Relaxed structures from a DFT study of Si in place of Hf at the 180° domain wall on (010) in polar orthorhombic (Pca21) Hf0.5Zr0.5O2

They can include metastable forms and reference structures, such as a clean host or a free molecule. Learned potentials proposed many of the starting structures, and made any amorphous part.

The defect with the wall at one place (Hf35O144SiZr36), relaxed in r2SCAN+rVV10:
216
Lattice="5.0629 5.2509 0 -5.0629 5.2509 0 -0.0001 0.0004 45.5355" pbc="T T T"
O -1.246 4.119 0.012
O 3.817 4.119 0.011
O -3.808 6.333 0.01
O 1.255 6.332 0.01
Hf 0.047 2.573 1.198
Zr -2.442 5.361 1.223
Zr 2.621 5.361 1.223
Hf 0.047 7.824 1.198
O 1.77 1.97 2.235
O 1.77 7.221 2.235
O -0.757 0.83 2.274
O -0.757 6.081 2.274
O -0.83 3.485 2.791
O -3.363 4.563 2.84
O 1.7 4.563 2.84
O -0.83 8.736 2.791
Zr -2.547 2.813 3.877
Zr 2.516 2.813 3.877
Hf -0.018 5.151 3.895
Hf -0.018 10.402 3.895
O -1.26 1.478 4.901
O -3.807 6.492 4.899
O 1.256 6.492 4.899
O -1.26 6.729 4.901
O -1.256 4.095 5.25
O 3.807 4.095 5.25
O 1.259 3.872 5.25
O 1.259 9.123 5.25
Hf -0.007 2.515 6.251
Zr -2.537 5.45 6.258
Zr 2.526 5.45 6.258
Hf -0.007 7.766 6.251
O 1.794 1.986 7.25
O 1.794 7.237 7.25
O -0.727 0.779 7.276
O -0.727 6.029 7.276
O -0.727 3.401 7.932
O -0.727 8.652 7.932
O -3.268 4.614 7.959
O 1.795 4.614 7.959
Zr -2.541 2.825 8.94
Zr 2.522 2.825 8.941
Hf -0.011 5.139 8.947
Hf -0.011 10.389 8.947
O -1.268 1.468 9.96
O -3.816 6.497 9.959
O 1.247 6.497 9.959
O -1.268 6.719 9.96
O 1.252 3.862 10.309
O -1.265 4.105 10.306
O 3.798 4.105 10.306
O 1.252 9.113 10.309
Hf -0.031 2.526 11.303
Zr -2.56 5.436 11.323
Zr 2.503 5.436 11.322
Hf -0.031 7.777 11.303
O 1.675 1.929 12.372
O -0.855 6.116 12.422
O 4.209 6.116 12.422
O 1.675 7.18 12.371
O -0.776 3.454 12.93
O -0.776 8.705 12.931
O -3.311 4.592 12.972
O 1.752 4.592 12.971
Zr -2.459 2.733 13.973
Zr 2.604 2.732 13.973
Hf 0.029 5.193 14
Hf 0.028 10.445 14
O -1.284 1.488 15.202
O 1.238 3.7 15.195
O -1.276 4.19 15.234
O 3.787 4.19 15.235
O -3.839 6.403 15.237
O 1.224 6.404 15.236
O -1.285 6.739 15.204
O 1.238 8.952 15.196
Hf -0.074 2.7 16.422
Zr -2.647 5.158 16.446
Zr 2.415 5.159 16.447
Hf -0.074 7.951 16.423
O -1.802 3.298 17.457
O 0.725 4.443 17.496
O -1.802 8.55 17.46
O 0.727 9.693 17.5
O 0.79 1.786 18.018
O 0.79 7.037 18.018
O -1.739 5.957 18.066
O 3.324 5.958 18.066
Hf -0.023 0.119 19.12
Hf -0.023 5.367 19.119
Zr -2.557 7.706 19.101
Zr 2.506 7.709 19.101
O 1.215 3.789 20.121
O -1.302 4.028 20.121
O 3.763 4.029 20.125
O 1.213 9.043 20.13
O -1.305 1.395 20.472
O -3.853 6.423 20.479
O 1.21 6.429 20.474
O -1.304 6.647 20.475
Hf -0.044 2.755 21.479
Zr -2.571 5.065 21.484
Zr 2.484 5.069 21.478
Hf -0.044 8.007 21.472
O -1.856 3.273 22.47
O 0.664 4.501 22.482
O -1.847 8.537 22.474
O 0.687 9.73 22.524
O 0.669 1.869 23.161
O -1.853 5.909 23.178
O 3.21 5.913 23.178
O 0.664 7.123 23.161
Hf -0.056 0.136 24.172
Hf -0.04 5.383 24.171
Zr -2.566 7.689 24.167
Zr 2.461 7.689 24.167
O 1.205 3.808 25.146
O -1.325 4.016 25.143
O 3.749 4.027 25.172
O 1.18 9.04 25.264
O -1.319 1.39 25.523
O -3.858 6.418 25.538
O 1.212 6.402 25.528
O -1.295 6.639 25.524
Hf -0.057 2.754 26.481
Zr -2.587 5.049 26.533
Zr 2.502 5.059 26.545
Hf -0.059 7.986 26.59
O -1.829 3.286 27.485
O -1.884 8.475 27.474
O 0.754 4.4 27.571
O 0.641 9.755 27.789
O -1.715 5.903 28.113
O 0.827 7.048 28.134
O 0.551 1.758 28.162
O 3.419 5.823 28.24
Si -0.106 0.203 29.013
Zr -2.667 7.553 29.098
Hf 0.01 5.365 29.182
Zr 2.586 7.656 29.209
O -0.911 9.504 30.072
O 1.384 3.672 30.227
O -1.184 4.063 30.183
O -3.916 6.017 30.165
O 1.506 8.752 30.441
O 1.241 6.278 30.529
O -1.354 6.706 30.498
O -1.25 1.471 30.585
Zr -2.6 5.05 31.513
Zr 2.683 5.074 31.477
Hf 0.026 7.966 31.519
Hf -0.007 2.823 31.58
O -1.741 8.578 32.467
O -1.692 3.367 32.602
O 0.824 4.487 32.569
O 0.752 9.709 32.588
O 0.867 1.788 33.068
O -1.72 5.945 33.184
O 3.332 5.95 33.207
O 0.783 7.12 33.2
Hf 0.038 0.135 34.217
Hf 0.041 5.381 34.19
Zr -2.47 7.693 34.171
Zr 2.561 7.697 34.223
O 1.292 3.794 35.197
O -1.225 4.031 35.227
O 3.836 4.016 35.185
O 1.29 9.065 35.222
O -3.775 6.452 35.542
O -1.228 1.395 35.583
O 1.283 6.432 35.583
O -1.236 6.652 35.574
Hf 0.036 2.775 36.56
Zr -2.502 5.08 36.568
Zr 2.562 5.062 36.564
Hf 0.03 8.012 36.564
O -1.778 3.292 37.566
O -4.327 4.506 37.582
O 0.749 4.5 37.587
O -1.778 8.537 37.556
O 0.739 1.874 38.241
O -1.786 5.912 38.275
O 3.27 5.91 38.272
O 0.728 7.131 38.252
Hf 0.016 0.138 39.257
Hf 0.019 5.387 39.261
Zr -2.515 7.7 39.252
Zr 2.547 7.701 39.251
O 1.271 3.806 40.271
O -1.243 4.029 40.272
O 3.819 4.027 40.268
O 1.271 9.059 40.27
O -1.249 1.411 40.62
O -3.796 6.423 40.617
O 1.266 6.421 40.621
O -1.25 6.661 40.623
Hf 0.028 2.75 41.614
Zr -2.505 5.088 41.633
Zr 2.559 5.087 41.633
Hf 0.029 8.001 41.614
O -1.681 3.344 42.685
O -4.213 4.408 42.735
O 0.85 4.408 42.736
O -1.68 8.595 42.684
O 0.762 1.817 43.242
O 0.761 7.069 43.243
O -1.766 5.933 43.283
O 3.298 5.933 43.282
Hf -0.045 0.077 44.311
Zr 2.442 2.541 44.283
Hf -0.045 5.327 44.311
Zr 2.442 7.792 44.283
O -1.261 1.57 45.507
O 1.262 3.783 45.514
O -1.261 6.821 45.508
O 1.262 9.034 45.514

The defect with the wall at one place (Hf35O144SiZr36), relaxed in r2SCAN+rVV10:
216
Lattice="5.0629 5.2509 0 -5.0629 5.2509 0 -0.0001 0.0004 45.5355" pbc="T T T"
O -1.284 1.548 -0.004
O 1.238 3.761 0.003
O -1.271 4.096 0.036
O 3.792 4.097 0.038
O -3.833 6.31 0.035
O 1.23 6.31 0.034
O -1.284 6.8 -0.004
O 1.238 9.012 0.002
Hf 0.028 2.549 1.224
Zr -2.461 5.341 1.247
Zr 2.601 5.342 1.247
Hf 0.028 7.801 1.223
O -0.774 0.807 2.3
O 1.755 1.95 2.26
O -0.771 6.057 2.297
O 1.755 7.203 2.258
O -0.837 3.464 2.818
O -0.837 8.715 2.819
O -3.371 4.542 2.866
O 1.692 4.543 2.866
Zr -2.552 2.791 3.901
Zr 2.511 2.794 3.901
Hf -0.023 5.133 3.92
Hf -0.023 10.382 3.921
O -1.258 1.457 4.93
O -3.809 6.471 4.926
O 1.256 6.472 4.922
O -1.261 6.711 4.922
O 1.258 3.853 5.275
O -1.255 4.071 5.274
O 3.807 4.077 5.28
O 1.259 9.104 5.273
Hf -0.002 2.493 6.273
Zr -2.53 5.431 6.279
Zr 2.526 5.435 6.285
Hf -0.001 7.745 6.28
O -0.733 0.769 7.325
O 1.801 1.963 7.275
O -0.709 5.999 7.282
O 1.811 7.227 7.271
O -0.71 3.377 7.961
O -3.256 4.587 7.979
O 1.807 4.591 7.979
O -0.715 8.631 7.962
Zr -2.506 2.811 8.969
Zr 2.52 2.811 8.968
Hf -0.006 5.117 8.972
Hf 0.01 10.364 8.973
O 1.279 6.484 9.943
O -1.251 6.691 9.946
O -3.795 6.473 9.973
O -1.226 1.459 10.065
O 1.248 3.861 10.325
O -1.257 4.097 10.329
O 3.812 4.08 10.34
O 1.273 9.11 10.323
Zr -2.548 5.441 11.345
Zr 2.541 5.451 11.334
Hf 0.011 7.745 11.282
Hf 0.014 2.512 11.392
O 1.841 2.027 12.273
O 1.786 7.215 12.284
O -0.798 6.098 12.37
O -0.683 0.742 12.589
O -0.871 3.45 12.936
O 1.669 4.598 12.913
O -3.46 4.679 13.04
O -0.591 8.74 12.967
Si 0.063 10.294 13.816
Zr 2.621 2.949 13.9
Zr -2.634 2.844 14.008
Hf -0.057 5.135 13.983
O 0.865 0.998 14.872
O 3.866 4.484 14.966
O 1.137 6.438 14.982
O -1.431 6.829 15.027
O -1.552 1.749 15.24
O 1.306 3.795 15.297
O -1.29 4.223 15.329
O 1.198 9.032 15.38
Hf -0.074 2.536 16.319
Zr -2.732 5.427 16.277
Zr 2.553 5.452 16.313
Hf -0.041 7.678 16.38
O 1.694 1.924 17.267
O -0.871 6.013 17.369
O 4.265 6.043 17.387
O 1.646 7.136 17.401
O -0.912 8.712 17.869
O -0.83 3.381 18.001
O -3.38 4.551 18.006
O 1.674 4.557 17.985
Zr -2.608 2.805 19.023
Zr 2.423 2.809 18.972
Hf -0.089 5.12 18.991
Hf -0.085 10.366 19.017
O 1.179 1.235 19.985
O -1.338 1.437 20.022
O 1.177 6.471 20.026
O -1.339 6.707 19.997
O 3.727 4.05 20.342
O 1.188 3.85 20.374
O -1.331 4.069 20.383
O 1.181 9.107 20.383
Hf -0.078 2.49 21.364
Zr -2.61 5.439 21.365
Zr 2.454 5.421 21.368
Hf -0.083 7.727 21.361
O 1.731 1.965 22.355
O -0.796 6.001 22.387
O 4.28 5.995 22.381
O 1.731 7.21 22.365
O -0.786 8.628 23.041
O -0.776 3.37 23.052
O -3.317 4.592 23.071
O 1.739 4.59 23.075
Zr -2.595 2.801 24.051
Zr 2.467 2.802 24.052
Hf -0.066 5.114 24.061
Hf -0.063 10.364 24.057
O -1.318 1.442 25.069
O -3.866 6.475 25.068
O 1.196 6.473 25.071
O -1.318 6.695 25.07
O 1.202 3.84 25.422
O -1.314 4.08 25.421
O 3.748 4.078 25.417
O 1.201 9.091 25.419
Hf -0.077 2.5 26.414
Zr -2.606 5.415 26.433
Zr 2.458 5.414 26.433
Hf -0.076 7.751 26.414
O 1.633 1.907 27.483
O -0.897 6.093 27.535
O 4.167 6.092 27.534
O 1.634 7.157 27.484
O -0.809 3.432 28.043
O -0.81 8.684 28.042
O -3.345 4.568 28.082
O 1.719 4.569 28.083
Zr -2.49 2.709 29.084
Zr 2.572 2.709 29.083
Hf -0.003 5.174 29.111
Hf -0.003 10.425 29.111
O -1.31 1.467 30.314
O 1.213 3.68 30.308
O -1.303 4.169 30.345
O 3.76 4.168 30.345
O -3.864 6.382 30.346
O 1.199 6.382 30.347
O -1.31 6.718 30.314
O 1.212 8.931 30.307
Hf -0.095 2.677 31.534
Hf -0.094 7.928 31.533
Zr -2.668 5.14 31.559
Zr 2.395 5.14 31.559
O -1.817 3.281 32.57
O 0.71 4.42 32.61
O -1.817 8.532 32.57
O 0.71 9.671 32.609
O 0.783 1.765 33.126
O 0.783 7.016 33.126
O -1.746 5.939 33.175
O 3.317 5.939 33.175
Hf -0.03 0.098 34.231
Hf -0.03 5.349 34.231
Zr -2.563 7.688 34.212
Zr 2.5 7.688 34.212
O 1.213 3.772 35.237
O -1.304 4.01 35.235
O 3.759 4.01 35.235
O 1.213 9.023 35.236
O -1.306 1.378 35.586
O -3.855 6.406 35.585
O 1.208 6.406 35.585
O -1.306 6.629 35.586
Hf -0.04 2.735 36.587
Zr -2.573 5.051 36.594
Zr 2.49 5.051 36.594
Hf -0.04 7.986 36.587
O -1.841 3.264 37.585
O 0.68 4.471 37.612
O -1.841 8.515 37.585
O 0.68 9.722 37.612
O 0.68 1.849 38.267
O -1.842 5.887 38.294
O 3.221 5.887 38.294
O 0.68 7.1 38.267
Hf -0.036 0.111 39.283
Hf -0.036 5.362 39.283
Zr -2.569 7.676 39.276
Zr 2.494 7.676 39.276
O 1.221 3.782 40.295
O -1.294 4.003 40.294
O 3.769 4.003 40.294
O 1.221 9.033 40.295
O -1.298 1.387 40.645
O -3.845 6.396 40.642
O 1.218 6.396 40.642
O -1.298 6.638 40.645
Hf -0.016 2.724 41.639
Hf -0.016 7.975 41.639
Zr -2.55 5.065 41.658
Zr 2.513 5.065 41.659
O -1.723 3.32 42.706
O -1.723 8.571 42.707
O 0.807 4.385 42.758
O 0.806 9.636 42.757
O 0.729 1.795 43.266
O -1.799 5.908 43.307
O 3.264 5.908 43.308
O 0.729 7.046 43.266
Zr 2.412 2.517 44.309
Hf -0.075 5.307 44.336
Hf 4.988 5.307 44.336
Zr 2.413 7.767 44.309

The defect with the wall at one place (Hf35O144SiZr36), relaxed in r2SCAN+rVV10:
216
Lattice="5.0629 5.2509 0 -5.0629 5.2509 0 -0.0001 0.0004 45.5355" pbc="T T T"
O -1.261 4.118 0.016
O 3.802 4.118 0.016
O -3.821 6.331 0.015
O 1.241 6.331 0.015
Hf 0.034 2.571 1.204
Zr -2.456 5.359 1.229
Zr 2.606 5.359 1.229
Hf 0.034 7.822 1.204
O 1.756 1.966 2.241
O 1.756 7.217 2.241
O -0.771 0.826 2.279
O -0.771 6.077 2.279
O -0.844 3.482 2.797
O -3.377 4.559 2.846
O 1.686 4.559 2.846
O -0.844 8.733 2.797
Zr -2.561 2.81 3.883
Zr 2.502 2.81 3.883
Hf -0.032 5.148 3.901
Hf -0.031 10.399 3.901
O -1.274 1.474 4.907
O -3.82 6.488 4.905
O 1.243 6.488 4.905
O -1.274 6.725 4.907
O 1.245 3.869 5.256
O -1.269 4.092 5.255
O 3.794 4.092 5.255
O 1.245 9.12 5.256
Hf -0.021 2.511 6.257
Zr -2.551 5.447 6.264
Zr 2.512 5.446 6.264
Hf -0.021 7.762 6.257
O -0.74 0.774 7.281
O 1.781 1.983 7.255
O -0.74 6.026 7.282
O 1.781 7.234 7.255
O -0.74 3.398 7.937
O -0.739 8.648 7.938
O -3.281 4.611 7.965
O 1.782 4.611 7.965
Zr -2.555 2.822 8.946
Zr 2.508 2.821 8.947
Hf -0.025 5.135 8.953
Hf -0.025 10.386 8.954
O -1.282 1.464 9.963
O -3.829 6.494 9.964
O 1.233 6.495 9.963
O -1.282 6.714 9.966
O 1.238 3.859 10.314
O -1.279 4.101 10.312
O 3.785 4.1 10.312
O 1.238 9.111 10.316
Hf -0.045 2.521 11.308
Zr -2.574 5.432 11.329
Zr 2.49 5.434 11.327
Hf -0.044 7.773 11.309
O 1.663 1.925 12.377
O -0.866 6.111 12.426
O 4.201 6.108 12.421
O 1.666 7.179 12.374
O -0.791 3.449 12.935
O -0.786 8.701 12.939
O -3.322 4.59 12.982
O 1.74 4.588 12.975
Zr -2.478 2.733 13.982
Zr 2.592 2.731 13.976
Hf 0.015 5.185 14.003
Hf 0.014 10.443 14.007
O -1.294 1.489 15.197
O 1.226 3.693 15.198
O -1.29 4.188 15.242
O 3.775 4.189 15.246
O -3.851 6.392 15.246
O 1.214 6.4 15.231
O -1.296 6.739 15.204
O 1.22 8.95 15.214
Hf -0.082 2.689 16.43
Hf -0.09 7.939 16.427
Zr -2.656 5.155 16.46
Zr 2.401 5.162 16.451
O -1.789 3.304 17.478
O 0.735 4.425 17.5
O -1.782 8.573 17.485
O 0.768 9.646 17.563
O 0.81 1.762 18.003
O -1.718 5.979 18.04
O 3.34 5.98 18.046
O 0.804 7.012 18
Hf -0.048 0.11 19.12
Hf -0.029 5.356 19.117
Zr -2.558 7.708 19.103
Zr 2.467 7.715 19.101
O 1.198 3.774 20.118
O -1.335 4.047 20.116
O 3.743 4.056 20.146
O 1.177 9.006 20.244
O -1.325 1.414 20.452
O -3.864 6.393 20.466
O 1.208 6.377 20.455
O -1.299 6.659 20.451
Hf -0.062 2.744 21.443
Zr -2.598 5.052 21.499
Zr 2.497 5.071 21.511
Hf -0.068 7.966 21.549
O -1.869 8.489 22.442
O -1.81 3.296 22.461
O 0.768 4.388 22.54
O 0.662 9.734 22.76
O 0.594 1.737 23.093
O -1.689 5.922 23.053
O 0.86 7.024 23.068
O 3.452 5.836 23.189
Si -0.089 0.188 23.965
Hf 0.012 5.36 24.138
Zr -2.663 7.562 24.054
Zr 2.586 7.659 24.171
O -0.913 9.508 25.029
O -1.187 4.07 25.144
O -3.921 6.02 25.121
O 1.381 3.671 25.188
O 1.502 8.754 25.401
O 1.238 6.279 25.482
O -1.356 6.71 25.453
O -1.262 1.482 25.558
Zr 2.681 5.08 26.439
Hf -0.012 2.828 26.542
Zr -2.604 5.055 26.474
Hf 0.022 7.968 26.48
O -1.744 8.583 27.426
O 0.822 4.495 27.528
O 0.745 9.716 27.545
O -1.697 3.375 27.566
O 0.864 1.794 28.029
O -1.721 5.952 28.142
O 3.328 5.953 28.171
O 0.782 7.125 28.16
Zr -2.472 7.697 29.132
Hf 0.037 0.14 29.178
Hf 0.04 5.387 29.151
Zr 2.56 7.7 29.185
O 3.835 4.018 30.143
O 1.29 3.801 30.155
O -1.226 4.034 30.185
O 1.288 9.071 30.179
O -1.229 1.396 30.546
O 1.282 6.439 30.544
O -3.776 6.459 30.503
O -1.237 6.654 30.535
Hf 0.033 2.781 31.52
Zr -2.505 5.082 31.527
Zr 2.559 5.064 31.524
Hf 0.027 8.018 31.523
O -1.793 3.289 32.516
O -4.343 4.519 32.531
O 0.734 4.513 32.538
O -1.793 8.533 32.506
O 0.732 1.884 33.208
O -1.792 5.91 33.242
O 3.263 5.908 33.238
O 0.721 7.141 33.218
Hf 0.023 0.148 34.219
Hf 0.026 5.398 34.224
Zr -2.507 7.697 34.214
Zr 2.555 7.698 34.213
O 1.277 3.826 35.206
O -1.238 4.015 35.207
O 3.824 4.013 35.203
O 1.277 9.079 35.205
O -1.242 1.389 35.591
O -3.789 6.453 35.589
O 1.273 6.451 35.593
O -1.242 6.639 35.594
Hf 0.021 2.772 36.567
Zr -2.512 5.072 36.573
Zr 2.552 5.071 36.573
Hf 0.022 8.023 36.566
O -1.799 3.284 37.56
O -4.34 4.507 37.587
O 0.724 4.506 37.588
O -1.798 8.535 37.56
O 0.709 1.883 38.259
O -1.812 5.907 38.286
O 3.252 5.908 38.285
O 0.709 7.135 38.26
Hf 0.002 0.139 39.266
Hf 0.002 5.39 39.266
Zr -2.531 7.701 39.258
Zr 2.532 7.701 39.259
O 1.256 3.81 40.275
O -1.258 4.027 40.274
O 3.804 4.027 40.273
O 1.256 9.061 40.275
O -1.264 1.41 40.629
O -3.81 6.424 40.626
O 1.253 6.424 40.626
O -1.264 6.661 40.629
Hf 0.014 2.751 41.62
Zr -2.519 5.087 41.638
Zr 2.544 5.087 41.638
Hf 0.014 8.002 41.62
O -1.697 3.344 42.688
O -4.23 4.411 42.739
O 0.833 4.411 42.739
O -1.697 8.595 42.688
O 0.746 1.82 43.25
O 0.746 7.071 43.25
O -1.781 5.933 43.289
O 3.282 5.933 43.289
Hf -0.06 0.077 44.317
Zr 2.429 2.541 44.29
Hf -0.06 5.328 44.317
Zr 2.429 7.792 44.29
O -1.274 1.569 45.514
O 1.248 3.782 45.521
O -1.274 6.82 45.514
O 1.248 9.033 45.521

The defect with the wall at one place (Hf35O144SiZr36), relaxed in r2SCAN+rVV10:
216
Lattice="5.0629 5.2509 0 -5.0629 5.2509 0 -0.0001 0.0004 45.5355" pbc="T T T"
O 1.236 3.776 -0.003
O -1.278 4.108 -0.002
O 3.785 4.108 -0.002
O -3.82 6.323 0.009
O 1.243 6.323 0.009
O 1.235 9.026 -0.003
Hf 0.04 2.548 1.214
Zr -2.465 5.34 1.234
Zr 2.598 5.34 1.234
Hf 0.04 7.799 1.214
O 1.758 1.933 2.244
O 1.758 7.184 2.243
O -0.764 6.04 2.276
O 4.298 6.04 2.276
O -0.844 3.449 2.797
O -3.375 4.521 2.845
O 1.688 4.521 2.845
O -0.844 8.7 2.797
Zr -2.555 2.773 3.893
Zr 2.508 2.774 3.893
Hf -0.028 5.112 3.904
Hf -0.027 10.362 3.904
O -1.263 1.432 4.904
O -3.808 6.448 4.901
O 1.255 6.447 4.901
O -1.263 6.683 4.904
O 1.251 3.831 5.258
O -1.262 4.046 5.256
O 3.8 4.046 5.256
O 1.251 9.082 5.258
Hf -0.006 2.462 6.26
Zr -2.538 5.404 6.269
Zr 2.525 5.404 6.269
Hf -0.006 7.712 6.26
O 1.81 1.943 7.245
O 1.81 7.194 7.244
O -0.708 5.965 7.27
O 4.354 5.966 7.271
O -0.718 3.341 7.943
O -0.718 8.592 7.943
O -3.257 4.562 7.971
O 1.806 4.562 7.971
Zr -2.542 2.772 8.955
Zr 2.521 2.772 8.955
Hf -0.013 5.073 8.959
Hf -0.013 10.324 8.959
O -1.263 1.389 9.94
O -3.809 6.451 9.937
O 1.255 6.452 9.937
O -1.263 6.64 9.938
O 1.252 3.826 10.324
O -1.263 4.012 10.324
O 3.8 4.013 10.324
O 1.252 9.077 10.325
Hf -0.007 2.437 11.303
Zr -2.54 5.389 11.314
Zr 2.522 5.39 11.313
Hf -0.008 7.688 11.303
O 1.814 1.925 12.288
O -0.703 5.944 12.312
O 4.354 5.949 12.319
O 1.813 7.175 12.291
O -0.703 3.317 12.994
O -3.241 4.545 13.02
O 1.82 4.546 13.018
O -0.704 8.568 12.992
Zr -2.524 2.747 14
Zr 2.534 2.749 14
Hf -0.001 5.054 14.001
Hf -0.002 10.306 14.004
O -1.249 1.382 15.012
O -3.802 6.423 14.989
O 1.267 6.421 14.995
O -1.252 6.622 14.992
O 1.261 3.793 15.356
O -1.247 4.006 15.372
O 3.812 4.01 15.366
O 1.264 9.039 15.359
Hf -0.003 2.444 16.368
Zr -2.541 5.361 16.361
Zr 2.518 5.362 16.368
Hf 0 7.675 16.353
O 1.765 1.857 17.357
O -0.783 5.968 17.414
O 4.266 5.997 17.449
O 1.746 7.099 17.409
O -3.267 4.441 18.018
O 1.775 4.478 18.008
O -0.72 8.568 17.994
O -0.715 3.306 18.05
Zr 2.572 2.701 19.034
Hf 0.055 5.118 19.045
Hf 0.075 10.32 18.995
Zr -2.473 2.689 19.076
O -3.719 6.323 20.002
O 1.327 6.337 20.145
O -1.207 6.752 20.201
O 1.27 3.711 20.337
O -1.273 4.199 20.315
O 3.804 4.186 20.254
O -1.251 1.503 20.373
O 1.28 8.937 20.423
Hf -0.081 2.716 21.518
Zr 2.529 5.228 21.534
Zr -2.678 5.276 21.515
Hf -0.08 7.834 21.527
O 1.361 1.66 22.464
O -1.564 8.769 22.549
O -1.504 3.573 22.725
O 1.314 6.849 22.746
O 1.081 4.243 22.774
O -1.263 6.246 22.788
O -4.174 4.363 22.927
O 3.922 6.126 23.096
Zr 2.438 2.534 23.937
Si 5.011 5.22 24.01
Hf -0.032 5.29 24.057
Zr 2.557 7.757 24.157
O 4.024 4.288 25.027
O -4.057 6.129 24.955
O -1.251 4.203 25.236
O 1.327 3.636 25.276
O 1.112 6.311 25.364
O -1.486 6.806 25.398
O 1.42 8.801 25.422
O -1.458 1.587 25.66
Zr -2.715 5.177 26.464
Zr 2.537 5.159 26.481
Hf -0.084 7.986 26.485
Hf -0.127 2.886 26.566
O 3.267 3.424 27.452
O 0.644 9.796 27.515
O -1.786 3.501 27.617
O 0.754 4.56 27.553
O 0.814 1.835 27.999
O -1.761 6.057 28.099
O 0.742 7.168 28.126
O 3.248 6.021 28.197
Zr -2.551 7.771 29.132
Hf -0.046 0.19 29.176
Hf -0.047 5.45 29.166
Zr 2.49 7.77 29.194
O 1.207 3.857 30.159
O -1.305 4.11 30.207
O 3.754 4.084 30.157
O 1.202 9.126 30.173
O 1.211 1.262 30.49
O 1.199 6.497 30.545
O -1.317 6.724 30.521
O -1.302 1.462 30.554
Hf -0.04 2.836 31.533
Zr -2.588 5.146 31.538
Zr 2.484 5.126 31.533
Hf -0.048 8.073 31.533
O -1.864 3.344 32.523
O 3.201 3.337 32.511
O 0.671 4.564 32.546
O 0.652 9.821 32.533
O 0.676 1.928 33.205
O -1.846 5.965 33.238
O 3.205 5.959 33.241
O 0.661 7.191 33.22
Hf -0.037 0.195 34.23
Hf -0.032 5.446 34.234
Zr -2.564 7.745 34.223
Zr 2.497 7.745 34.221
O 1.219 3.869 35.209
O -1.295 4.06 35.21
O 3.767 4.058 35.207
O 1.218 9.123 35.207
O -1.295 1.432 35.593
O -3.841 6.495 35.59
O 1.221 6.494 35.596
O -1.296 6.683 35.595
Hf -0.03 2.811 36.577
Zr -2.564 5.112 36.581
Zr 2.499 5.111 36.582
Hf -0.029 8.062 36.577
O -1.849 3.321 37.562
O 0.676 4.543 37.59
O -1.848 8.572 37.562
O 0.675 9.794 37.589
O 0.669 1.917 38.261
O -1.85 5.941 38.288
O 3.214 5.942 38.287
O 0.668 7.169 38.262
Hf -0.035 0.171 39.276
Hf -0.035 5.422 39.276
Zr -2.565 7.731 39.267
Zr 2.497 7.731 39.267
O 1.221 3.837 40.276
O -1.293 4.053 40.274
O 3.77 4.053 40.274
O 1.221 9.088 40.276
O -1.294 1.435 40.63
O -3.839 6.451 40.628
O 1.224 6.451 40.628
O -1.294 6.687 40.631
Hf -0.013 2.772 41.631
Zr -2.548 5.11 41.643
Zr 2.514 5.11 41.643
Hf -0.013 8.023 41.631
O -1.73 3.361 42.686
O -4.261 4.437 42.733
O 0.802 4.437 42.733
O -1.73 8.612 42.686
O 0.727 1.844 43.257
O -1.796 5.95 43.289
O 3.267 5.951 43.289
O 0.727 7.095 43.257
Hf -0.077 0.085 44.322
Zr 2.428 2.544 44.303
Hf -0.077 5.336 44.322
Zr 2.428 7.795 44.303
O -1.278 1.56 45.523
O -1.278 6.811 45.523
